Relaxed structures: amorphous Sn62In26Zn12 oxide

A learned potential made each cell by melting and quenching, and DFT then relaxed it at 0 K.

A cell of the glass, with its volume free (In10O65Sn23Zn4), relaxed in r2SCAN+rVV10:
102
Lattice="10.9737 0 0 0 10.9737 0 0 0 10.9737" pbc="T T T"
In 4.849 5.708 0.158
O 2.823 0.869 0.324
In 1.492 7.707 0.313
Sn 7.503 0.839 0.385
O 4.102 3.332 0.353
O 6.577 10.021 0.366
Sn 10.625 10.952 0.442
O 9.418 5.782 0.518
O 0.141 1.907 0.655
Sn 9.955 3.788 0.743
O 5.629 7.573 0.747
Sn 2.067 2.723 0.754
O 8.176 2.816 1.028
Zn 3.585 10.314 1.434
O 8.992 0.396 1.586
O 0.807 4.242 1.576
O 8.6 8.72 1.677
O 2.717 8.501 1.851
Zn 4.883 2.669 2.144
O 0.383 7.39 2.127
Sn 6.63 8.627 2.1
Sn 9.409 6.967 2.221
O 6.506 1.337 2.289
O 0.079 10.144 2.255
O 7.481 6.486 2.489
O 2.901 2.9 2.592
O 4.423 5.673 2.596
O 5.109 9.92 2.59
O 9.471 4.2 2.766
Sn 7.949 2.778 3.07
Zn 3.74 7.446 3.117
O 6.189 3.799 3.151
O 2.547 10.82 3.159
Sn 1.399 9.153 3.32
In 9.272 10.187 3.294
Sn 0.35 3.975 3.569
Zn 3.336 4.553 3.797
Sn 6.195 5.71 3.824
O 5.592 7.707 3.839
O 0.6 2.075 3.871
Sn 5.862 0.184 3.987
O 4.518 1.62 4.025
O 7.33 9.688 4.01
O 8.822 1.175 4.09
O 9.589 8.029 4.055
Sn 2.477 1.538 4.246
O 1.648 5.46 4.185
O 2.549 8.131 4.622
O 7.996 3.534 5.013
O 0.245 9.811 5.11
O 3.012 3.261 5.335
O 7.401 6.452 5.349
O 10.55 4.445 5.353
O 5.015 5.117 5.446
O 6.546 1.445 5.552
In 5.137 3.049 5.623
Sn 6.536 8.361 5.568
O 5.327 10.158 5.739
O 2.504 0.329 5.885
Sn 8.682 1.806 5.996
Sn 10 8.417 5.955
Sn 1.117 5.528 6.144
In 3.434 9.247 6.159
In 8.775 5.126 6.264
O 10.624 1.49 6.616
O 4.942 7.829 6.621
O 8.152 8.769 6.649
O 10.457 6.672 6.697
Sn 0.838 10.883 6.947
O 2.479 6.387 7.336
O 8.061 0.504 7.395
O 8.871 3.188 7.439
In 4.61 5.991 7.438
In 5.937 0.63 7.535
O 10.38 9.555 7.638
O 5.944 3.002 7.677
O 0.765 4.426 7.754
O 2.292 9.632 7.856
O 8.116 5.527 8.261
In 10.951 2.658 8.454
O 6.394 9.828 8.518
Sn 8.509 9.853 8.496
O 3.754 4.414 8.595
O 1.101 0.899 8.741
O 4.152 1.101 8.687
Sn 7.653 3.65 8.982
Sn 1.955 5.302 9.168
O 5.208 6.873 9.258
Sn 4.79 2.894 9.457
In 9.42 6.572 9.511
Sn 2.643 10.785 9.544
O 8.262 8.245 9.626
O 0.503 6.684 9.686
O 6.704 1.804 9.775
O 9.543 3.549 9.794
O 9.123 0.159 9.999
O 1.459 3.517 9.999
Sn 5.709 8.673 9.985
O 6.168 4.345 10.138
O 3.889 9.483 10.405
O 1.02 9.735 10.58
O 2.836 6.138 10.793

A cell of the glass, with its volume free (In10O65Sn23Zn4), relaxed in r2SCAN+rVV10:
102
Lattice="10.9157 0 0 0 10.9157 0 0 0 10.9157" pbc="T T T"
O 8.641 10.831 0.133
Zn 7.573 5.374 0.211
In 6.759 0.892 0.515
O 3.101 5.166 0.503
Sn 10.655 7.784 0.659
Sn 4.204 3.337 0.86
O 6.255 9.794 0.883
O 10.604 5.77 0.996
O 0.328 9.723 0.968
Sn 9.978 3.625 1.173
O 1.086 3.654 1.165
O 4.927 1.494 1.261
O 8.148 4.096 1.427
O 8.893 8.332 1.536
O 4.499 7.186 1.618
Zn 4.589 9.157 1.619
Sn 1.596 5.54 1.908
In 9.698 10.701 2.01
O 1.357 7.533 2.064
O 5.354 4.338 2.222
O 10.382 1.895 2.301
O 2.964 10.161 2.27
O 2.986 2.61 2.36
O 7.497 1.454 2.451
Zn 6.925 3.31 2.798
Sn 3.891 0.89 3.094
Sn 1.119 2.592 3.241
Sn 4.866 6.045 3.272
O 6.787 6.664 3.308
Zn 8.161 8.092 3.302
O 2.951 5.419 3.425
O 0.635 4.558 3.524
Sn 1.922 8.905 3.5
O 5.342 10.205 3.465
O 0.188 9.944 3.607
O 8.399 10.033 3.644
Sn 6.921 0.465 4.13
O 4.042 7.647 4.193
O 2.171 1.208 4.25
O 5.325 1.871 4.259
O 8.017 3.956 4.273
O 9.044 6.821 4.519
O 1.195 7.37 4.786
O 3.057 9.805 4.982
O 10.899 2.407 5.096
O 5.383 5.023 5.069
Sn 7.38 5.791 5.074
Sn 1.839 5.357 5.17
Sn 5.035 9.006 5.24
In 10.042 10.778 5.191
O 8.435 1.197 5.316
O 2.665 3.565 5.538
Sn 9.008 3.048 5.763
Sn 10.401 7.225 5.883
O 6.297 10.428 5.887
In 4.836 3.099 5.992
O 6.339 7.385 5.992
Sn 1.715 1.88 6.209
O 0.066 5.267 6.238
O 9.637 9.048 6.215
O 0.765 0.125 6.456
O 8.155 4.769 6.687
O 2.788 6.081 6.813
In 2.136 9.498 6.757
O 3.678 1.452 6.855
In 4.821 6.386 7.026
O 6.63 2.362 7.065
O 4.245 8.645 7.117
O 0.823 8.086 7.473
O 9.668 2.908 7.665
O 5.199 4.472 7.733
O 9.464 6.935 7.684
In 6.759 0.346 7.776
O 8.72 10.716 8.007
Sn 9.776 4.96 8.077
O 1.54 2.204 8.178
Sn 9.91 9.009 8.234
In 1.877 6.63 8.642
O 2.754 10.178 8.596
Sn 6.725 3.625 8.7
Sn 3.297 1.294 8.875
O 6.623 9.16 8.995
O 5.091 0.372 9.107
O 0.618 5.043 9.117
O 4.085 7.008 9.111
Sn 4.62 9.237 9.069
O 0.085 10.407 9.203
In 9.556 1.133 9.326
O 8.242 4.763 9.382
O 7.337 1.927 9.659
O 3.52 3.065 9.881
In 1.362 3.223 9.976
O 9.333 8.137 9.964
O 1.234 7.884 10.187
O 10.248 2.743 10.343
Sn 1.7 9.964 10.444
O 5.717 4.427 10.519
O 2.148 0.993 10.568
Sn 4.78 6.261 10.822
O 6.685 6.998 10.801
Sn 7.63 8.815 10.792
O 3.623 9.197 10.78

A cell of the glass, with its volume free (In8O63Sn23Zn5), relaxed in r2SCAN+rVV10:
99
Lattice="10.8716 0 0 0 10.8716 0 0 0 10.8716" pbc="T T T"
O 6.602 2.054 0.097
Sn 5.9 9.056 0.104
O 1.877 3.565 0.232
O 5.589 4.959 0.223
In 2.474 8.524 0.152
Sn 2.407 1.623 0.583
O 2.049 10.566 0.723
O 6.969 7.496 0.771
O 10.398 4.864 1.013
O 4.29 8.18 0.992
O 2.701 5.911 1.098
O 9.863 10.38 1.072
In 7.135 3.782 1.318
Sn 5.722 0.913 1.54
O 9.529 7.673 1.629
Sn 1.263 4.68 1.84
O 0.791 1.563 2.042
O 3.889 1.582 2.012
O 1.507 8.35 2.046
O 6.305 9.956 2.031
Sn 0.602 10.379 2.209
Sn 7.794 7.136 2.528
O 6.844 2.144 2.673
O 7.042 5.293 2.757
In 3.475 7.387 2.802
O 2.055 3.485 3.201
Sn 0.015 7.533 3.205
O 9.051 3.363 3.25
O 0.421 5.579 3.438
O 10.431 9.376 3.735
Zn 3.512 1.008 3.843
O 3.921 5.677 3.782
O 1.87 10.792 3.812
O 4.1 9.049 3.932
Sn 0.805 2.077 4.034
O 6.555 7.679 4.016
Sn 8.193 1.703 4.119
O 9.133 6.849 4.071
O 5.348 0.653 4.284
O 10.062 0.969 4.407
Sn 6.022 9.602 4.382
Sn 9.532 4.892 4.457
O 1.631 7.685 4.5
In 5.78 5.342 4.552
O 7.822 10.571 4.55
Zn 3.035 4.145 4.756
O 10.74 3.397 5.243
Sn 2.547 9.373 5.238
O 2.397 2.043 5.295
O 4.838 3.632 5.479
O 7.696 5.055 5.463
In 9.743 10.014 5.581
O 7.368 2.383 5.822
In 5.385 1.612 6.142
Zn 1.699 6.62 6.158
O 3.697 10.724 6.233
O 10.28 5.622 6.253
Zn 7.164 7.157 6.375
O 3.222 7.874 6.43
O 6.156 9.032 6.443
O 2.224 4.767 6.488
O 1.012 10.239 6.475
O 5.419 6.154 6.674
O 8.692 8.464 6.869
O 8.839 0.361 7.142
Sn 0.414 4.055 7.077
Sn 2.396 1.053 7.153
Sn 7.626 3.936 7.173
Zn 4.306 4.282 7.338
O 0.632 7.732 7.367
O 0.743 2.137 7.599
O 3.982 2.179 7.714
Sn 7.442 9.849 7.845
O 6.184 0.573 7.907
Sn 4.341 7.363 7.942
O 9.308 3.194 7.986
O 7.833 5.797 7.959
In 9.788 6.819 7.959
O 6.079 3.451 8.293
Sn 10.044 1.206 8.529
Sn 1.192 9.285 8.451
O 0.195 5.066 8.83
O 3.75 5.52 8.827
O 1.995 0.231 8.929
O 3.064 8.51 9.024
O 10.229 10.129 9.011
O 5.839 7.858 9.196
Sn 5.433 1.747 9.327
O 8.933 7.3 9.75
In 7.073 6.174 9.931
O 7.628 9.757 9.895
Sn 10.031 4.019 10.166
O 0.614 8.285 10.179
O 10.338 2.072 10.267
O 3.921 2.591 10.346
O 8.142 4.442 10.507
O 5.007 0.005 10.61
Sn 3.702 4.667 10.63
Sn 9.576 8.907 10.693

A cell of the glass, with its volume free (In10O65Sn23Zn4), relaxed in r2SCAN+rVV10:
102
Lattice="10.9127 0 0 0 10.9127 0 0 0 10.9127" pbc="T T T"
O 6.512 6.154 0.029
Sn 9.386 2.138 0.077
O 7.489 3.184 0.073
Sn 1.113 10.509 0.062
O 5.992 0.955 0.237
O 3.04 0.418 0.326
Sn 8.286 5.14 0.276
O 1.966 8.616 0.405
O 10.324 9.348 0.441
O 4.439 3.356 0.473
O 9.777 3.975 1.007
Sn 0.284 7.555 1.062
Sn 8.553 10.123 1.052
O 9.279 6.753 1.197
O 7.245 8.547 1.27
Zn 3.215 4.742 1.401
Sn 5.494 7.432 1.549
Sn 5.782 2.455 1.605
O 4.707 9.364 1.641
O 8.752 1.103 1.726
O 1.332 5.947 1.828
O 1.935 3.38 1.951
O 1.129 0.068 2.053
Sn 2.514 1.531 2.062
O 4.023 6.362 2.289
O 4.511 1.052 2.607
O 6.811 6.15 2.633
In 0.101 4.499 2.669
O 7.246 3.303 2.777
Sn 8.316 7.523 2.925
O 0.537 8.082 3.038
O 8.962 9.484 2.957
O 4.611 3.621 3.116
Zn 8.812 2.134 3.361
In 2.374 6.916 3.473
Sn 4.771 10.038 3.533
O 10.622 2.722 3.569
O 9.474 5.951 3.685
O 6.047 8.498 3.807
In 1.105 9.965 3.845
Sn 6.156 4.598 3.881
O 2.295 1.243 4.14
O 3.056 9.051 4.073
O 7.815 1.133 4.635
O 0.951 5.659 4.864
O 10.756 0.207 4.969
In 4.064 2.236 4.979
O 8.588 8.03 5.024
O 5.163 0.284 5.056
In 8.676 10.229 5.063
Sn 10.37 6.97 5.185
Sn 0.691 2.2 5.265
O 6.311 5.84 5.396
O 3.308 6.606 5.356
O 5.816 3.346 5.545
O 2.328 3.466 5.517
O 0.744 8.483 5.606
In 6.38 7.838 5.853
O 9.96 3.113 6.101
Sn 2.805 8.396 6.236
In 8.058 2.05 6.468
Sn 2.183 5.225 6.544
O 7.119 9.646 6.633
O 2.342 10.3 6.563
O 4.693 8.836 6.686
O 9.218 0.347 7.005
O 4.19 1.553 7.008
O 9.829 6.254 6.992
Sn 5.941 4.711 7.123
In 0.245 10.399 7.065
Sn 5.39 10.758 7.061
O 1.005 1.565 7.218
O 7.814 3.995 7.195
O 3.898 4.804 7.562
Sn 9.732 4.322 7.716
O 2.19 7.147 7.717
O 6.278 6.657 7.788
O 9.965 8.935 7.817
O 6.807 1.052 7.935
O 0.857 4.499 7.943
Sn 2.686 0.802 8.082
In 8.227 10.145 8.488
Sn 9.895 7.25 8.786
O 4.179 10.598 8.807
O 5.775 3.699 8.883
O 1.331 10.446 9.004
Zn 0.738 2.666 9.055
O 9.701 2.797 9.07
O 2.639 2.441 9.276
O 9.004 5.475 9.341
Sn 3.912 3.914 9.473
Sn 6.399 7.608 9.501
O 6.337 9.628 9.539
Zn 6.609 2.058 9.551
O 8.311 8.137 9.558
In 2.571 7.284 9.763
O 0.441 6.887 10.046
O 8.625 0.304 10.24
O 3.084 5.413 10.403
O 4.595 7.944 10.457
Sn 4.754 10.297 10.714
O 0.378 1.518 10.819
